Relaxed point defects in Co4Al13 (C2/m)

Each is one defect in a periodic cell, named by the atoms that it adds and removes. Nearby atoms may have rearranged, and its site needn't be the most stable one. Unless it was free, the lattice is the bulk crystal's, which may come from another functional.

One interstitial O atom (Al78Co24O), relaxed in r2SCAN with the lattice free:
103
Lattice="-7.5151 4.0445 -0.0135 3.7111 -8.1406 -11.73 -7.5631 -12.2219 -0.0392" pbc="T T T"
Al -3.835 -12.236 -11.731
Al -3.808 -4.104 -11.742
Al -7.867 -12.24 -11.551
Al -9.402 -14.521 -11.537
Al -1.821 -13.99 -11.506
Al -1.848 -10.447 -11.503
Al -0.335 -8.17 -11.457
Al -1.819 -5.872 -11.499
Al -2.995 -16.257 -10.786
Al -2.976 -8.153 -10.803
Co -5.554 -16.295 -10.425
Co -5.859 -12.191 -10.368
Co -5.494 -8.158 -10.422
Co 1.71 -8.153 -10.276
Al -7.216 -14.551 -9.86
Al -4.392 -18.457 -9.76
Al 0.399 -10.434 -9.785
Al -4.343 -10.339 -9.757
Al -7.116 -9.97 -9.798
Al 0.397 -5.89 -9.782
Al -4.436 -14.133 -9.674
Al -4.346 -5.994 -9.738
Co -9.543 -14.086 -9.196
Al -2.066 -12.214 -9.239
Co -9.493 -10.428 -9.199
Co -1.956 -9.949 -9.165
Co -1.964 -6.37 -9.161
Al -2.114 -4.115 -9.241
Al -8.001 -12.273 -8.691
Al -0.406 -8.164 -8.613
Al -3.453 -8.167 -8.356
Al -10.919 -12.263 -8.345
Al -5.999 -16.448 -7.963
O -4.882 -13.771 -7.89
Al -5.522 -12.037 -7.904
Al -6 -8.215 -7.926
Al -5.404 -4.066 -7.878
Al -8.117 -14.529 -7.247
Al -3.32 -10.506 -7.184
Al -7.976 -10.006 -7.234
Al -10.711 -9.866 -7.185
Al -8.029 -6.381 -7.219
Al -0.493 -5.896 -7.205
Al -3.295 -5.835 -7.175
Al -3.315 -2.363 -7.162
Al -1.909 -8.166 -6.177
Al -5.655 -14.231 -6.124
Co -11.781 -12.306 -6.076
Al -9.447 -12.236 -6.136
Co -7.124 -12.211 -6.084
Co -4.247 -8.146 -6.076
Co -7.097 -4.108 -6.098
Al -5.67 -6.13 -5.905
Al -5.67 -10.177 -5.825
Al -5.662 -2.074 -5.848
Co -7.09 -8.146 -5.699
Co -4.233 -4.108 -5.672
Co 0.455 -4.038 -5.737
Co -4.217 -12.134 -5.56
Al -9.422 -8.157 -5.606
Al -1.899 -4.095 -5.608
Al -8.006 -13.996 -4.637
Al -8.087 -10.477 -4.623
Al -10.909 -10.406 -4.608
Al -3.306 -9.938 -4.563
Al -3.321 -6.35 -4.565
Al -8.033 -5.837 -4.597
Al -8.037 -2.389 -4.605
Al -3.279 -1.823 -4.552
Al -5.952 -12.272 -3.902
Al -5.346 -8.113 -3.858
Al -5.921 -4.119 -3.891
Al -5.332 0.019 -3.866
Al -7.894 -8.162 -3.415
Al -0.362 -4.087 -3.429
Al -10.932 -8.157 -3.178
Al -3.385 -4.079 -3.154
Al -9.302 -12.237 -2.608
Co -9.403 -9.976 -2.631
Co -9.39 -6.358 -2.612
Co -1.856 -5.892 -2.631
Co -1.854 -2.274 -2.605
Al -9.296 -4.104 -2.535
Al -7.038 -10.349 -2.055
Al -6.998 -2.209 -2.057
Al -11.779 -10.45 -2.03
Al -4.251 -6.343 -2.011
Al -7.034 -5.979 -2.01
Al -11.768 -5.901 -2.012
Al -4.218 -1.808 -1.979
Al -6.995 2.142 -2.037
Co -13.097 -8.176 -1.505
Co -5.545 -4.085 -1.482
Co -5.883 -8.166 -1.393
Co -5.842 -0.034 -1.374
Al -8.409 -8.179 -0.984
Al -8.384 -0.034 -1.005
Al -9.564 -10.472 -0.307
Al -11.051 -8.165 -0.349
Al -9.518 -5.876 -0.273
Al -3.504 -4.054 -0.297
Al -9.538 -2.309 -0.31
Al -1.986 -1.782 -0.271
